Relaxed structures: Cu5Sn4 with Ni on 6 of 15 Cu sites and In on 2 of 12 Sn sites

The cell and atoms relaxed within their starting symmetry. The learned potential PET-MAD chose the sites of any additives.

The crystal (Cu9In2Ni6Sn10), relaxed in r2SCAN:
27
Lattice="7.1455 0.007 -0.0083 -3.5667 6.1945 0.0057 -0.0119 -0.0925 10.1902" pbc="T T T"
In 4.851 0.015 0.015
Sn 0.897 2.108 0.13
Cu 3.388 2.072 1.284
Cu -0.245 4.158 1.281
Ni 3.554 6.122 1.28
In 5.898 1.838 2.52
Sn 2.101 4.242 2.474
Sn 2.252 0.072 2.583
Ni 4.608 4.025 2.614
Cu 3.427 2.058 3.819
Cu -0.184 4.106 3.825
Cu 3.479 6.098 3.885
Sn 4.585 -0.041 5.147
Sn 1.057 2.087 5.055
Sn 4.645 4.016 5.236
Cu 7.053 0.008 6.345
Ni 3.367 2.028 6.355
Ni -0.13 4.054 6.362
Sn 2.275 4.18 7.543
Sn -1.168 6.062 7.504
Sn 5.638 2.042 7.566
Ni 1.009 1.999 7.692
Cu 7.095 -0.065 8.855
Cu 3.348 1.983 8.922
Cu -0.155 4.043 8.918
Ni 2.306 -0.083 10.129
Sn 4.507 3.975 10.153
